Relaxed structures from a DFT study of an adatom of Ni on free-standing monolayer 1T-PtS2

They can include metastable forms and reference structures, such as a clean host or a free molecule. Learned potentials proposed many of the starting structures, and made any amorphous part.

A slab (NiPt25S50, charge -2), relaxed in r2SCAN+rVV10:
76
Lattice="17.6178 0 0 -8.8089 15.2574 0 0 0 18" pbc="T T F"
S 1.806 1.043 7.525
S 15.722 1.35 7.553
S 3.541 10.152 7.644
S 9.029 12.942 7.553
S 1.753 13.249 7.644
S 5.333 13.251 7.56
S 5.266 1.011 7.693
S 8.781 1.035 7.708
S 12.257 1.108 7.654
S 3.508 4.056 7.693
S 7.032 4.061 7.725
S 1.746 7.108 7.731
S 5.286 7.088 7.708
S 7.087 10.061 7.654
S -0.006 10.169 7.724
S -1.781 13.216 7.731
S -0.048 4.1 7.796
S 10.545 4.099 7.759
S 14.055 4.154 7.781
S -1.773 7.132 7.819
S 8.822 7.083 7.759
S 12.33 7.12 7.814
S 10.624 10.096 7.781
S -3.519 10.157 7.819
S -5.283 13.167 7.796
Pt 8.608 15.142 7.928
Pt 14.103 0.083 8.799
Pt 3.562 12.229 8.838
Pt 7.123 12.173 8.798
Pt 10.568 0.015 8.918
Pt 5.296 9.146 8.918
Pt 1.784 9.167 8.941
Pt 0.021 12.22 8.941
Pt 7.023 0 8.957
Pt 1.704 3.012 8.951
Pt 5.25 3.032 8.951
Pt 8.783 3.049 8.98
Pt 12.313 3.076 8.989
Pt 0.005 6.119 9.037
Pt 3.511 6.083 8.957
Pt 7.031 6.083 8.98
Pt 10.563 6.099 9.04
Pt 8.82 9.127 8.989
Pt -1.737 9.169 9.041
Pt -3.508 12.203 9.037
Pt -5.349 15.228 8.951
Pt -1.781 3.115 9.065
Pt -3.522 6.132 9.079
Pt -5.261 9.142 9.079
Pt -7.002 12.158 9.065
S 7.28 14.375 9.719
S 1.825 11.226 10.142
S 5.317 11.238 10.08
S 3.581 14.244 10.08
S 3.461 1.999 10.165
S 7.012 2.021 10.207
S 10.554 2.017 10.21
S 14.068 2.012 10.189
S 1.778 5.065 10.224
S 5.255 5.063 10.207
S 3.534 8.15 10.186
S 7.023 8.133 10.21
S 8.776 11.178 10.189
S 0.015 14.244 10.186
S -3.534 14.266 10.224
S 8.778 5.069 10.251
S 12.326 5.083 10.296
S 10.564 8.134 10.296
S -3.478 8.164 10.338
S 0.056 8.178 10.257
S -1.699 11.218 10.257
S -1.748 5.168 10.353
S -5.208 11.161 10.353
Ni 0.203 0.118 10.475
S -0.001 2.223 10.451
S -6.886 14.147 10.451

A slab (NiPt25S50, charge -2), relaxed in r2SCAN+rVV10:
76
Lattice="17.6178 0 0 -8.8089 15.2574 0 0 0 18" pbc="T T F"
S 15.493 1.229 7.267
S 1.899 0.975 7.544
S 8.916 13.128 7.544
S 8.788 1.031 7.646
S 12.241 1.048 7.566
S 0.004 4.051 7.555
S 3.567 4.072 7.614
S 10.524 4.098 7.63
S 14.024 4.135 7.566
S -1.777 7.128 7.626
S 1.773 7.113 7.604
S 5.293 7.118 7.637
S 12.312 7.134 7.647
S 7.068 10.135 7.614
S 0.001 10.173 7.632
S 3.537 10.168 7.604
S 1.749 13.235 7.625
S 5.305 13.231 7.555
S 5.295 1.005 7.675
S 7.04 4.07 7.655
S 8.805 7.128 7.655
S -3.525 10.183 7.701
S 10.588 10.171 7.675
S -1.771 13.221 7.701
S -5.266 13.214 7.764
Pt 17.528 0.054 8.309
Pt 14.074 0.041 8.755
Pt 1.771 3.008 8.797
Pt 12.306 3.068 8.83
Pt 15.812 3.051 8.756
Pt 0.001 6.079 8.83
Pt 3.547 12.22 8.83
Pt 7.091 12.222 8.797
Pt 10.553 0.004 8.877
Pt 5.281 3.044 8.903
Pt 8.794 3.057 8.899
Pt 3.523 6.093 8.866
Pt 7.042 6.108 8.896
Pt 10.56 6.116 8.899
Pt 14.083 6.118 8.878
Pt -1.746 9.147 8.899
Pt 1.774 9.149 8.856
Pt -5.275 9.153 8.934
Pt 5.295 9.163 8.866
Pt 8.815 9.164 8.903
Pt 0.016 12.199 8.899
Pt -1.754 15.252 8.934
Pt -7.024 12.217 8.987
Pt -3.507 12.198 8.978
Pt -5.282 15.235 8.986
S -0.031 1.867 9.894
S 7.179 14.354 9.892
S 14.082 2.043 10.013
S 3.49 2.049 10.13
S 10.574 2.036 10.115
S 1.743 5.049 10.071
S -1.744 5.052 10.083
S 5.272 5.091 10.136
S 8.8 5.093 10.149
S 12.334 5.085 10.115
S 0.025 8.108 10.104
S 3.525 8.138 10.111
S 7.037 8.149 10.136
S 1.801 11.184 10.103
S 5.309 11.226 10.071
S 8.781 11.213 10.131
S 3.563 14.244 10.082
S 7.044 2.034 10.162
S -3.491 8.139 10.172
S 10.571 8.142 10.162
S -5.255 11.165 10.234
S -1.711 11.162 10.176
S -3.487 14.229 10.233
S 0.017 14.215 10.172
S -6.738 14.063 10.537
Ni -8.551 15.112 10.733

A slab (NiPt25S50, charge -2, net moment 2 μB), relaxed in r2SCAN+rVV10:
76
Lattice="17.6178 0 0 -8.8089 15.2574 0 0 0 18" pbc="T T F"
S 15.534 1.205 7.24
S 12.25 1.035 7.493
S 0.007 4.05 7.517
S 3.567 4.082 7.538
S 10.501 4.111 7.523
S 14.039 4.133 7.494
S 1.768 7.114 7.547
S 7.058 10.13 7.538
S 3.533 10.172 7.547
S 5.306 13.228 7.517
S 1.866 0.963 7.551
S 5.276 1.004 7.615
S 8.783 1.024 7.565
S 7.041 4.075 7.57
S -1.768 7.128 7.555
S 5.287 7.12 7.559
S 8.802 7.124 7.569
S 12.315 7.141 7.566
S -3.521 10.186 7.625
S 0.002 10.172 7.569
S 10.579 10.19 7.616
S -1.771 13.216 7.625
S 1.753 13.226 7.555
S 8.909 13.162 7.552
S -5.265 13.213 7.712
Pt 17.51 0.063 8.391
Pt 14.055 0.048 8.705
Pt 12.307 3.068 8.747
Pt 15.798 3.064 8.706
Pt 10.557 0.005 8.797
Pt 1.784 3.023 8.772
Pt 5.273 3.046 8.833
Pt 8.798 3.058 8.809
Pt 0.001 6.083 8.778
Pt 3.52 6.093 8.802
Pt 7.039 6.109 8.814
Pt 10.561 6.112 8.81
Pt 14.084 6.114 8.798
Pt -1.747 9.146 8.83
Pt 1.774 9.149 8.797
Pt 5.293 9.165 8.802
Pt 8.809 9.171 8.833
Pt 0.016 12.2 8.83
Pt 3.542 12.217 8.778
Pt 7.085 12.202 8.772
Pt -5.279 9.155 8.855
Pt -7.015 12.204 8.946
Pt -3.5 12.194 8.913
Pt -5.267 15.233 8.945
Pt -1.758 15.254 8.855
S -0.056 1.909 9.893
S 7.129 14.353 9.894
S 10.572 2.042 10.029
S 14.086 2.041 9.973
S -1.758 5.067 10.022
S 1.748 5.065 10.026
S 12.328 5.084 10.03
S 0.02 8.114 10.044
S 1.793 11.185 10.044
S 5.298 11.213 10.026
S 3.543 14.249 10.022
S 3.5 2.049 10.095
S 7.054 2.038 10.083
S 5.275 5.09 10.058
S 8.803 5.09 10.056
S -3.501 8.129 10.086
S 3.527 8.137 10.05
S 7.04 8.147 10.057
S 10.572 8.131 10.083
S -1.709 11.16 10.109
S 8.787 11.204 10.096
S 0.02 14.227 10.086
S -5.241 11.139 10.167
S -3.457 14.229 10.167
S -6.7 14.042 10.491
Ni -8.496 15.081 10.76

A slab (NiPt25S50, net moment 2 μB), relaxed in r2SCAN+rVV10:
76
Lattice="17.6178 0 0 -8.8089 15.2574 0 0 0 18" pbc="T T F"
S 2.126 0.991 7.569
S 15.491 0.991 7.57
Pt 0 0.271 7.686
S 0 3.983 7.703
S 3.548 4.045 7.73
S 14.07 4.045 7.731
S -1.762 7.095 7.733
S 1.762 7.095 7.733
S 5.288 7.14 7.75
S 8.809 13.262 7.651
S 5.37 1.013 7.78
S 8.809 1.023 7.802
S 12.249 1.013 7.781
S 7.064 4.092 7.764
S 10.554 4.092 7.764
S 12.33 7.14 7.75
S 8.809 7.174 7.764
S -3.51 10.182 7.775
S 0 10.16 7.783
S 3.511 10.182 7.775
S 7.05 10.249 7.757
S 10.568 10.249 7.757
S -5.224 13.243 7.795
S -1.74 13.214 7.83
S 1.74 13.215 7.83
S 5.224 13.243 7.796
Pt 1.779 2.966 8.949
Pt 15.84 2.966 8.949
Pt 5.312 3.06 9.005
Pt 8.809 3.073 9.026
Pt 12.306 3.06 9.005
Pt 0 6.041 8.952
Pt 3.526 6.082 8.977
Pt 7.053 6.135 9.001
Pt 10.565 6.135 9.001
Pt 14.092 6.082 8.978
Pt -1.76 9.122 9.005
Pt 1.76 9.122 9.005
Pt -5.292 9.181 8.997
Pt 5.292 9.181 8.997
Pt 8.809 9.221 9.002
Pt -7.044 12.305 9.007
Pt 7.044 12.305 9.008
Pt -3.502 12.194 9.058
Pt 0 12.176 9.069
Pt 3.503 12.194 9.059
Pt -5.174 15.255 9.051
Pt -1.728 15.251 9.07
Pt 1.728 15.251 9.071
Pt 5.174 15.254 9.053
S 3.554 2.045 10.25
S -1.761 5.013 10.188
S 1.761 5.013 10.188
S 5.291 5.1 10.236
S 12.327 5.1 10.236
S -3.536 8.115 10.232
S 0 8.062 10.223
S 3.536 8.115 10.231
S 7.057 8.178 10.238
S 10.561 8.178 10.239
S 8.809 11.282 10.235
Ni 8.809 15.12 10.157
S 14.064 2.045 10.251
S 0.001 2.087 10.313
S 7.06 2.055 10.283
S 10.558 2.055 10.283
S 8.809 5.122 10.254
S -1.761 11.133 10.293
S 1.761 11.133 10.294
S -5.311 11.202 10.254
S 5.311 11.201 10.254
S -3.462 14.215 10.339
S 0 14.207 10.336
S 3.462 14.214 10.34
S -6.805 14.224 10.43
S 6.805 14.223 10.431

A slab (NiPt25S50, net moment 2 μB), relaxed in HSE06:
76
Lattice="17.6268 0 0 -8.8134 15.2653 0 0 0 18" pbc="T T F"
S 2.137 0.991 7.577
S 15.494 0.99 7.58
Pt 0.002 0.296 7.676
S 0 3.993 7.696
S 3.551 4.044 7.72
S 14.078 4.044 7.721
S -1.762 7.102 7.722
S 1.763 7.102 7.722
S 5.292 7.143 7.733
S 12.336 7.143 7.734
S 8.814 7.178 7.747
S 7.056 10.259 7.746
S 10.572 10.259 7.746
S 8.814 13.292 7.668
S 5.366 1.009 7.78
S 8.814 1.022 7.792
S 12.262 1.009 7.78
S 7.068 4.091 7.75
S 10.561 4.091 7.751
S -3.51 10.19 7.768
S 0.001 10.168 7.777
S 3.511 10.19 7.768
S -1.741 13.221 7.827
S 1.742 13.221 7.827
S -5.224 13.25 7.803
S 5.225 13.25 7.804
Pt 1.788 2.98 8.922
Pt 15.841 2.98 8.924
Pt 0.001 6.05 8.924
Pt 3.531 6.087 8.943
Pt 14.098 6.087 8.943
Pt 5.317 3.061 8.976
Pt 8.814 3.074 8.993
Pt 12.312 3.061 8.977
Pt 7.058 6.137 8.964
Pt 10.571 6.137 8.964
Pt -1.761 9.128 8.977
Pt 1.762 9.128 8.977
Pt -5.294 9.184 8.963
Pt 5.296 9.184 8.963
Pt 8.814 9.224 8.968
Pt -3.501 12.199 9.038
Pt 0.001 12.182 9.045
Pt 3.502 12.199 9.038
Pt -7.038 12.303 8.994
Pt 7.039 12.303 8.994
Pt -5.172 15.259 9.042
Pt -1.728 15.258 9.045
Pt 1.729 15.258 9.045
Pt 5.173 15.259 9.043
S -1.764 5.024 10.138
S 1.766 5.023 10.138
S 3.559 2.053 10.208
S 7.066 2.057 10.233
S 10.562 2.057 10.234
S 14.069 2.052 10.209
S 5.297 5.104 10.181
S 8.814 5.125 10.197
S 12.332 5.104 10.181
S -3.54 8.119 10.178
S 0.001 8.069 10.174
S 3.541 8.119 10.177
S 7.061 8.179 10.182
S 10.567 8.179 10.182
S -1.758 11.137 10.25
S 1.76 11.136 10.25
S -5.313 11.2 10.207
S 5.314 11.2 10.207
S 8.814 11.277 10.191
Ni 8.813 15.132 10.164
S 0.002 2.138 10.284
S -3.454 14.221 10.301
S 0.001 14.215 10.29
S 3.455 14.22 10.302
S -6.767 14.196 10.421
S 6.768 14.195 10.423

A slab (NiPt25S50, charge +1, net moment 1 μB), relaxed in HSE06:
76
Lattice="17.6268 0 0 -8.8134 15.2653 0 0 0 18" pbc="T T F"
S 1.811 1.051 7.11
S 15.817 1.051 7.11
S 8.814 13.19 7.112
S 5.284 1.012 7.181
S 8.814 1.013 7.174
S 12.343 1.012 7.181
S 0 4.072 7.198
S 3.504 4.077 7.187
S 7.047 4.079 7.153
S 10.581 4.079 7.153
S 14.123 4.077 7.187
S -1.754 7.132 7.204
S 1.754 7.132 7.204
S 5.275 7.14 7.177
S 8.814 7.14 7.156
S 12.352 7.14 7.177
S -3.519 10.19 7.203
S 0 10.183 7.212
S 3.52 10.19 7.202
S 7.042 10.204 7.187
S 10.586 10.204 7.187
S -5.29 13.24 7.193
S -1.764 13.23 7.201
S 1.764 13.23 7.201
S 5.29 13.24 7.193
Pt 0 0.007 8.23
Pt 3.535 0.024 8.407
Pt 7.053 0.008 8.409
Pt 10.575 0.008 8.409
Pt 14.092 0.024 8.407
Pt 1.783 3.054 8.413
Pt 5.296 3.065 8.388
Pt 8.814 3.063 8.379
Pt 12.332 3.065 8.388
Pt 15.844 3.054 8.413
Pt -3.525 6.114 8.413
Pt 0 6.107 8.431
Pt 3.526 6.114 8.413
Pt 7.052 6.115 8.382
Pt 10.576 6.115 8.382
Pt -5.287 9.168 8.412
Pt -1.762 9.166 8.431
Pt 1.763 9.166 8.431
Pt 5.288 9.168 8.412
Pt 8.814 9.163 8.391
Pt -3.528 12.222 8.427
Pt 0 12.219 8.429
Pt 3.528 12.222 8.427
Pt 7.063 12.21 8.409
Pt 10.565 12.21 8.409
S 0 1.978 9.608
S 3.545 2.05 9.631
S 14.082 2.05 9.631
S 7.056 2.057 9.613
S 10.572 2.057 9.613
S -1.77 5.084 9.65
S 1.771 5.084 9.65
S 5.302 5.093 9.616
S 8.814 5.097 9.6
S 12.325 5.093 9.616
S -3.536 8.143 9.641
S 3.537 8.143 9.641
S 7.06 8.141 9.617
S 10.567 8.141 9.617
S -5.301 11.205 9.646
S 5.301 11.205 9.646
S 8.814 11.19 9.633
S -7.103 14.298 9.605
S -3.529 14.267 9.645
S 0 14.267 9.639
S 3.529 14.267 9.645
S 7.104 14.298 9.605
S 0 8.143 9.656
S -1.767 11.205 9.654
S 1.768 11.205 9.654
Ni 0 0.007 10.89

A slab (NiPt25S50, net moment 2 μB), relaxed in HSE06:
76
Lattice="17.6268 0 0 -8.8134 15.2653 0 0 0 18" pbc="T T F"
S 15.712 1.361 7.577
S 9.035 12.928 7.579
S 1.72 0.993 7.668
S 5.226 0.987 7.747
S 8.807 1.017 7.734
S 12.361 1.058 7.722
S 3.468 4.033 7.747
S 7.016 4.05 7.748
S 5.284 7.118 7.735
S 3.555 10.194 7.724
S 7.097 10.176 7.723
S 1.793 13.247 7.723
S 5.367 13.275 7.699
Pt 8.567 15.123 7.674
S -0.038 4.122 7.804
S 10.562 4.082 7.752
S 14.081 4.149 7.781
S 1.755 7.136 7.769
S 8.816 7.106 7.752
S 12.346 7.128 7.793
S -1.754 7.153 7.829
S 10.634 10.12 7.781
S -3.495 10.169 7.829
S 0.019 10.188 7.779
S -5.262 13.171 7.804
S -1.756 13.217 7.769
Pt 10.602 0.02 8.944
Pt 14.164 0.064 8.925
Pt 5.318 9.171 8.945
Pt 3.585 12.247 8.925
Pt 7.138 12.235 8.926
Pt 7.037 0 8.964
Pt 1.689 3.024 8.994
Pt 5.243 3.027 8.969
Pt 8.795 3.049 8.965
Pt 12.329 3.079 8.977
Pt -1.804 3.163 9.043
Pt -3.525 6.145 9.046
Pt 0.01 6.14 9.039
Pt 3.518 6.094 8.964
Pt 7.038 6.092 8.966
Pt 10.569 6.102 8.995
Pt -5.254 9.14 9.046
Pt 8.832 9.138 8.978
Pt -1.726 9.18 9.046
Pt 1.8 9.182 8.978
Pt -6.976 12.122 9.043
Pt -3.491 12.204 9.039
Pt 0.039 12.233 8.978
Pt -5.35 15.216 8.994
S 5.357 11.232 10.14
S 3.592 14.289 10.139
Ni 0.126 0.072 10.164
S 3.465 2 10.191
S 7.025 2.031 10.183
S 10.57 2.041 10.182
S 14.082 2.062 10.209
S 1.782 5.069 10.208
S 5.272 5.067 10.183
S 8.793 5.077 10.199
S 12.324 5.096 10.235
S 3.564 8.145 10.179
S 7.052 8.133 10.183
S 10.576 8.125 10.235
S 1.836 11.237 10.176
S 8.827 11.164 10.21
S -3.532 14.273 10.208
S 0.023 14.279 10.179
S -1.763 5.169 10.303
S -3.486 8.164 10.292
S 0.06 8.18 10.251
S -5.218 11.154 10.303
S -1.699 11.227 10.251
S 6.971 14.202 10.289
S -0.085 2.312 10.422
S -6.853 14.035 10.423

A slab (NiPt25S50, net moment 2 μB), relaxed in HSE06:
76
Lattice="17.6268 0 0 -8.8134 15.2653 0 0 0 18" pbc="T T F"
S 1.811 1.042 7.108
S 5.304 1.012 7.14
S 8.814 1.008 7.144
S 12.324 1.012 7.14
S 15.817 1.042 7.108
S 3.521 4.082 7.147
S 7.063 4.08 7.12
S 10.565 4.08 7.12
S 14.107 4.082 7.147
S 5.278 7.13 7.148
S 8.814 7.113 7.123
S 12.349 7.13 7.148
S 7.039 10.175 7.147
S 10.588 10.175 7.146
S 8.814 13.182 7.111
S 0 4.058 7.187
S -1.753 7.122 7.178
S 1.754 7.122 7.178
S -3.52 10.183 7.176
S 0 10.175 7.182
S 3.521 10.183 7.176
S -5.296 13.235 7.182
S -1.765 13.222 7.175
S 1.766 13.222 7.175
S 5.297 13.235 7.182
Pt 0.001 -0.001 8.229
Pt 3.544 0.024 8.387
Pt 7.053 0.001 8.382
Pt 10.575 0.001 8.382
Pt 14.084 0.024 8.387
Pt 1.795 3.05 8.393
Pt 15.833 3.05 8.393
Pt 5.293 3.055 8.358
Pt 8.814 3.055 8.353
Pt 12.334 3.055 8.358
Pt -3.525 6.105 8.386
Pt 0 6.098 8.408
Pt 3.526 6.106 8.386
Pt 7.052 6.107 8.356
Pt 10.575 6.107 8.356
Pt -5.288 9.16 8.385
Pt -1.762 9.158 8.403
Pt 1.763 9.158 8.403
Pt 5.288 9.16 8.385
Pt 8.814 9.158 8.361
Pt -3.529 12.215 8.404
Pt 0 12.212 8.401
Pt 3.53 12.215 8.404
Pt 7.065 12.19 8.389
Pt 10.562 12.19 8.389
S 0 1.97 9.603
S 3.551 2.045 9.612
S 7.056 2.046 9.585
S 10.572 2.046 9.585
S 14.077 2.045 9.612
S -1.774 5.083 9.626
S 1.774 5.083 9.626
S 5.3 5.086 9.588
S 8.814 5.089 9.574
S 12.327 5.086 9.588
S -3.533 8.137 9.616
S 0 8.137 9.628
S 3.533 8.137 9.616
S 7.059 8.135 9.589
S 10.569 8.135 9.589
S -5.296 11.19 9.623
S -1.765 11.195 9.627
S 1.765 11.196 9.627
S 5.297 11.19 9.623
S 8.814 11.175 9.614
S -7.103 14.29 9.603
S -3.521 14.258 9.622
S 0 14.255 9.615
S 3.522 14.258 9.622
S 7.104 14.29 9.603
Ni 8.813 15.261 10.892

A slab (NiPt25S50, charge -1, net moment 1 μB), relaxed in HSE06:
76
Lattice="17.6268 0 0 -8.8134 15.2653 0 0 0 18" pbc="T T F"
S 8.814 12.76 7.186
S 8.814 7.061 7.542
S 7.025 10.092 7.494
S 10.603 10.092 7.494
S -3.525 10.163 7.548
S 3.525 10.163 7.548
S -5.293 13.24 7.494
S -1.763 13.245 7.538
S 1.763 13.245 7.537
S 5.293 13.241 7.494
S 5.283 1.039 7.574
S 8.814 1.021 7.571
S 12.344 1.039 7.574
S 1.764 1.156 7.561
S 15.864 1.156 7.561
S 3.505 4.067 7.62
S 7.042 4.051 7.586
S 10.586 4.051 7.586
S 14.122 4.067 7.62
S -1.752 7.123 7.622
S 1.752 7.123 7.622
S 5.286 7.097 7.565
S 12.341 7.097 7.565
S 0 10.182 7.562
S 0 4.109 7.711
Pt 8.813 15.185 8.402
Pt 3.495 0.021 8.744
Pt 14.132 0.021 8.744
Pt 8.814 9.117 8.722
Pt 7.065 12.148 8.659
Pt 10.562 12.148 8.66
Pt -3.54 12.221 8.744
Pt 3.54 12.221 8.744
Pt 7.041 0.002 8.783
Pt 10.586 0.002 8.783
Pt 5.278 3.049 8.824
Pt 8.814 3.043 8.807
Pt 12.349 3.049 8.824
Pt -3.523 6.118 8.832
Pt 3.524 6.118 8.832
Pt 7.048 6.087 8.796
Pt 10.579 6.087 8.796
Pt 5.285 9.142 8.775
Pt 12.343 9.142 8.775
Pt -1.764 9.179 8.803
Pt 1.764 9.179 8.803
Pt 0 12.227 8.768
Pt -1.752 3.104 8.93
Pt 1.753 3.105 8.93
Pt 0 6.144 8.893
S -7.165 14.237 9.797
S 7.165 14.236 9.796
S 8.813 11.161 9.892
S 3.524 2.006 10.05
S 7.05 2.023 10.031
S 10.577 2.023 10.031
S 5.289 5.091 10.046
S 8.814 5.078 10.03
S 12.338 5.091 10.046
S 7.057 8.137 9.989
S 10.57 8.137 9.989
S -3.519 8.165 10.042
S 3.519 8.165 10.042
S -5.292 11.205 9.975
S -1.774 11.227 9.994
S 1.774 11.227 9.993
S 5.293 11.205 9.975
S -3.554 14.24 9.976
S 0 14.249 10
S 3.554 14.24 9.975
S 14.103 2.006 10.05
S -1.787 5.166 10.126
S 1.787 5.166 10.125
S 0 8.211 10.065
S 0 2.546 10.459
Ni 0.007 0.415 10.814

A slab (NiPt25S50, charge +2, net moment 2 μB), relaxed in rev-vdW-DF2:
76
Lattice="17.756 0 0 -8.878 15.3771 0 0 0 18" pbc="T T F"
S 1.829 1.055 7.142
S 15.928 1.057 7.145
S 8.878 13.265 7.144
S 5.31 0.997 7.241
S 8.879 1 7.225
S 12.447 0.998 7.242
S 3.518 4.1 7.241
S 7.095 4.097 7.187
S 10.66 4.097 7.187
S 14.237 4.099 7.241
S 5.305 7.189 7.225
S 8.878 7.184 7.187
S 12.451 7.188 7.225
S 7.087 10.28 7.241
S 10.669 10.281 7.242
S -0.001 4.078 7.26
S -1.761 7.174 7.265
S 1.761 7.174 7.265
S -3.546 10.265 7.265
S 0 10.252 7.275
S 3.546 10.265 7.265
S -5.346 13.338 7.26
S -1.784 13.315 7.264
S 1.785 13.316 7.265
S 5.347 13.339 7.261
Pt 0 0 8.234
Pt 5.334 3.08 8.449
Pt 8.877 3.075 8.438
Pt 12.421 3.08 8.449
Pt 7.101 6.151 8.438
Pt 10.654 6.151 8.438
Pt 8.878 9.218 8.449
Pt 3.545 0.032 8.492
Pt 7.099 0 8.486
Pt 10.658 0.001 8.487
Pt 14.211 0.034 8.493
Pt 1.801 3.054 8.491
Pt 15.955 3.054 8.493
Pt -3.55 6.147 8.486
Pt 0 6.136 8.513
Pt 3.549 6.147 8.486
Pt -5.329 9.23 8.486
Pt -1.776 9.226 8.511
Pt 1.777 9.226 8.511
Pt 5.329 9.23 8.486
Pt -3.564 12.309 8.513
Pt 0 12.303 8.511
Pt 3.565 12.31 8.513
Pt 7.134 12.29 8.492
Pt 10.623 12.291 8.493
S 0 1.958 9.743
S 3.577 2.066 9.735
S 7.106 2.072 9.698
S 10.649 2.072 9.698
S 14.176 2.067 9.738
S 5.347 5.118 9.698
S 8.878 5.126 9.673
S 12.408 5.119 9.698
S -3.568 8.191 9.735
S 3.568 8.192 9.735
S 7.119 8.187 9.698
S 10.637 8.186 9.698
S 8.878 11.245 9.737
S -7.181 14.399 9.744
S 0 14.372 9.735
S 7.184 14.398 9.74
S -1.784 5.103 9.752
S 1.784 5.101 9.752
S 0.001 8.19 9.753
S -5.351 11.281 9.752
S -1.785 11.282 9.753
S 1.786 11.283 9.753
S 5.352 11.281 9.752
S -3.567 14.371 9.752
S 3.569 14.372 9.752
Ni -0.001 0 10.858

A slab (NiPt25S50, charge +1, net moment 1 μB), relaxed in rev-vdW-DF2:
76
Lattice="17.756 0 0 -8.878 15.3771 0 0 0 18" pbc="T T F"
S 1.852 1.058 7.163
S 15.903 1.059 7.163
S 7.1 4.105 7.247
S 10.655 4.105 7.247
S 8.879 13.262 7.168
S 5.335 1.013 7.268
S 8.878 1.012 7.27
S 12.421 1.014 7.269
S 0 4.077 7.295
S 3.532 4.1 7.283
S 14.223 4.101 7.282
S -1.765 7.168 7.303
S 1.765 7.168 7.303
S 5.311 7.185 7.278
S 8.877 7.185 7.251
S 12.444 7.185 7.277
S 0 10.245 7.307
S -3.545 10.254 7.298
S 3.545 10.255 7.299
S 7.089 10.268 7.279
S 10.667 10.266 7.279
S -5.33 13.331 7.279
S -1.776 13.317 7.296
S 1.777 13.317 7.297
S 5.331 13.332 7.28
Pt 0 0.005 8.243
Pt 3.561 0.018 8.51
Pt 7.105 -0.001 8.525
Pt 10.651 -0.001 8.525
Pt 14.194 0.019 8.512
Pt 1.799 3.05 8.523
Pt 5.337 3.079 8.498
Pt 8.878 3.078 8.494
Pt 12.418 3.079 8.498
Pt 15.955 3.051 8.524
Pt 0 6.131 8.548
Pt 3.55 6.144 8.532
Pt 14.206 6.145 8.531
Pt 7.102 6.154 8.5
Pt 10.653 6.154 8.499
Pt -5.327 9.23 8.53
Pt -1.775 9.221 8.546
Pt 1.775 9.221 8.547
Pt 5.327 9.23 8.53
Pt 8.878 9.226 8.502
Pt -3.557 12.305 8.539
Pt 0 12.298 8.545
Pt 3.557 12.305 8.539
Pt 7.123 12.301 8.508
Pt 10.634 12.3 8.507
S 7.107 2.064 9.747
S 10.648 2.064 9.747
S 8.878 5.128 9.736
S -7.181 14.428 9.724
S 7.179 14.429 9.726
S -0.002 1.962 9.752
S 3.576 2.05 9.761
S 14.179 2.052 9.761
S -1.782 5.099 9.788
S 1.781 5.098 9.788
S 5.342 5.12 9.754
S 12.413 5.121 9.754
S -3.563 8.194 9.778
S 0 8.186 9.79
S 3.563 8.193 9.778
S 7.114 8.197 9.754
S 10.641 8.197 9.754
S -5.348 11.29 9.778
S -1.783 11.277 9.787
S 1.783 11.277 9.787
S 5.349 11.29 9.778
S 8.879 11.274 9.758
S -3.56 14.362 9.778
S 0 14.359 9.777
S 3.559 14.363 9.779
Ni -0.002 0.023 10.837

A slab (NiPt25S50), relaxed in rev-vdW-DF2:
76
Lattice="17.756 0 0 -8.878 15.3771 0 0 0 18" pbc="T T F"
S 1.868 1.079 7.195
S 15.889 1.079 7.196
S 8.878 13.22 7.195
S 5.347 1.025 7.341
S 12.409 1.026 7.341
S 0 4.094 7.337
S 3.562 4.119 7.34
S 7.107 4.103 7.342
S 10.649 4.103 7.343
S 14.194 4.119 7.341
S 8.878 7.171 7.342
S 7.093 10.233 7.34
S 10.664 10.234 7.34
S -5.332 13.33 7.337
S 5.332 13.33 7.336
S 8.878 1.018 7.359
S -1.774 7.176 7.364
S 1.774 7.176 7.364
S 5.321 7.18 7.359
S 12.435 7.18 7.359
S -3.551 10.253 7.364
S 0 10.252 7.366
S 3.551 10.253 7.364
S -1.777 13.326 7.364
S 1.777 13.326 7.364
Pt 0 0 8.242
Pt 3.546 0.017 8.561
Pt 7.101 0 8.604
Pt 10.655 0 8.604
Pt 14.21 0.017 8.561
Pt 1.788 3.063 8.56
Pt 5.333 3.079 8.58
Pt 8.878 3.076 8.592
Pt 12.423 3.079 8.581
Pt 15.969 3.063 8.561
Pt 0 6.14 8.6
Pt -3.551 6.15 8.604
Pt 3.551 6.15 8.603
Pt 7.103 6.151 8.592
Pt 10.654 6.151 8.592
Pt -5.327 9.228 8.604
Pt -1.776 9.226 8.609
Pt 1.776 9.226 8.609
Pt 5.328 9.227 8.603
Pt 8.878 9.219 8.58
Pt -3.561 12.308 8.6
Pt 0 12.302 8.609
Pt 3.561 12.308 8.6
Pt 7.12 12.298 8.56
Pt 10.636 12.298 8.561
S 0 1.924 9.753
S 3.55 2.05 9.81
S 14.207 2.049 9.811
S 7.1 2.056 9.838
S 10.656 2.056 9.839
S -1.771 5.101 9.84
S 1.772 5.101 9.839
S 5.331 5.121 9.838
S 8.878 5.126 9.834
S 12.426 5.121 9.839
S 7.108 8.2 9.838
S 10.648 8.201 9.838
S -5.346 11.293 9.84
S 5.347 11.293 9.839
S 8.878 11.278 9.81
S -7.214 14.417 9.751
S -3.575 14.361 9.84
S 3.575 14.361 9.84
S 7.213 14.417 9.752
S -3.552 8.201 9.854
S 0 8.193 9.85
S 3.552 8.201 9.854
S -1.783 11.281 9.85
S 1.783 11.281 9.85
S 0 14.353 9.854
Ni -0.002 0.006 10.805
